Relaxed structures from a DFT study of gaseous SeEt2; name: diethylselenium

They can include metastable forms and fragments. An ion may have rearranged or come apart. Learned potentials proposed many of the starting structures.

The neutral form of SeEt2 (4 C, 10 H and 1 Se atoms, singlet), relaxed in ωB97X-D3(BJ):
15
pbc="F F F"
Se -1.169 1.129 -0.679
C -1.125 -1.157 1.139
C -1.048 0.363 1.103
H -2.045 -1.516 0.654
H -1.113 -1.523 2.179
H -0.269 -1.616 0.619
H -0.13 0.734 1.582
H -1.894 0.815 1.642
C 1.701 0.598 -0.803
C 0.381 0.282 -1.491
H 1.87 1.685 -0.753
H 1.724 0.207 0.226
H 2.544 0.141 -1.348
H 0.374 0.658 -2.526
H 0.2 -0.801 -1.543

The cation of SeEt2 (4 C, 10 H and 1 Se atoms, charge +1, doublet), relaxed in ωB97X-D3(BJ):
15
pbc="F F F"
Se 0.023 -0.857 0.095
C 0.37 -0.04 2.814
C 0.171 0.535 1.419
H 0.446 0.79 3.532
H -0.478 -0.671 3.119
H 1.296 -0.63 2.884
H 1.01 1.168 1.084
H -0.754 1.128 1.32
C -0.356 -0.674 -2.735
C -0.186 0.202 -1.501
H -0.467 -0.026 -3.616
H 0.521 -1.318 -2.9
H -1.254 -1.305 -2.666
H -1.054 0.855 -1.307
H 0.71 0.843 -1.542

The anion of SeEt2 (4 C, 10 H and 1 Se atoms, charge -1, doublet), relaxed in ωB97X-D3(BJ):
15
pbc="F F F"
Se -1.52 1.007 -1.73
C -0.848 -1.063 1.437
C -0.73 0.21 2.202
H -1.389 -0.881 0.493
H -1.359 -1.854 2.018
H 0.149 -1.469 1.166
H -0.386 0.22 3.243
H -0.885 1.161 1.682
C 1.343 0.759 -1.174
C 0.194 0.064 -1.903
H 1.474 1.784 -1.557
H 1.124 0.842 -0.097
H 2.304 0.216 -1.291
H 0.444 -0.032 -2.974
H 0.085 -0.964 -1.515
